Relaxed structures: MgPSe3 on In2Se3-down

In the stack, the two sheets are strained by up to about 3% to share a cell.

The stack (In18Mg8P8Se51), relaxed in r2SCAN+rVV10:
85
Lattice="12.4442 0 0 -6.2221 10.777 0 0 0 27.7259" pbc="T T F"
Se -2.075 3.593 7.059
Se 2.075 3.593 7.062
Se 6.222 3.59 7.059
Se -4.147 7.182 7.061
Se 0 7.182 7.059
Se 4.146 7.182 7.059
Se -2.073 10.775 7.059
Se 2.072 10.775 7.061
Se 6.222 10.774 7.059
In 2.073 1.195 8.326
In 6.221 1.195 8.328
In 10.371 1.197 8.326
In -0.001 4.788 8.328
In 4.148 4.789 8.328
In 8.297 4.788 8.328
In -2.073 8.381 8.328
In 2.073 8.379 8.328
In 6.221 8.379 8.326
Se -0.003 2.392 9.981
Se 4.149 2.392 9.984
Se 8.297 2.395 9.984
Se -2.073 5.985 9.985
Se 2.075 5.988 9.985
Se 6.219 5.985 9.98
Se -4.148 9.579 9.985
Se -0.002 9.577 9.982
Se 4.149 9.576 9.984
In -0.007 2.391 12.501
In 4.151 2.39 12.506
In 8.297 2.398 12.505
In -2.069 5.984 12.506
In 2.072 5.992 12.506
In 6.217 5.984 12.5
In -4.148 9.583 12.506
In -0.005 9.573 12.501
In 4.152 9.573 12.506
Se 0 0.001 13.692
Se -2.073 3.592 13.694
Se 2.068 3.589 13.662
Se 6.223 3.594 13.69
Se 0 7.186 13.693
Se 4.15 7.181 13.694
Se 8.291 7.179 13.663
Se -2.07 10.774 13.692
Se 2.068 10.772 13.663
Se 8.615 3.74 17.248
Se 2.392 0.191 17.261
Se 8.629 0.2 17.295
Se -0.745 1.967 17.252
Se 5.467 1.962 17.256
Se 2.406 3.745 17.296
Se -0.708 5.577 17.255
Se 5.511 5.583 17.251
Se -3.862 7.356 17.287
Se 2.349 7.361 17.258
Se -0.714 9.127 17.255
Se 5.505 9.126 17.255
P 0.311 3.761 17.897
P 6.53 3.761 17.885
P 3.423 9.147 17.898
P -2.798 9.156 17.897
Mg 0.311 0.178 18.973
Mg 6.532 0.178 18.975
Mg -2.799 5.565 18.975
Mg 3.423 5.568 18.976
Mg 3.422 1.974 19.057
Mg 9.645 1.974 19.057
Mg 0.31 7.362 19.054
Mg 6.532 7.363 19.056
P 0.308 3.762 20.123
P 6.531 3.762 20.116
P 3.422 9.148 20.124
P -2.799 9.155 20.123
Se 4.484 0.171 20.758
Se 10.707 0.165 20.755
Se 1.329 1.945 20.757
Se 7.553 1.947 20.754
Se -1.777 3.788 20.755
Se 4.449 3.789 20.756
Se 1.368 5.557 20.755
Se 7.593 5.555 20.752
Se -1.777 7.336 20.755
Se 4.444 7.331 20.757
Se -4.885 9.179 20.755
Se 1.337 9.176 20.756
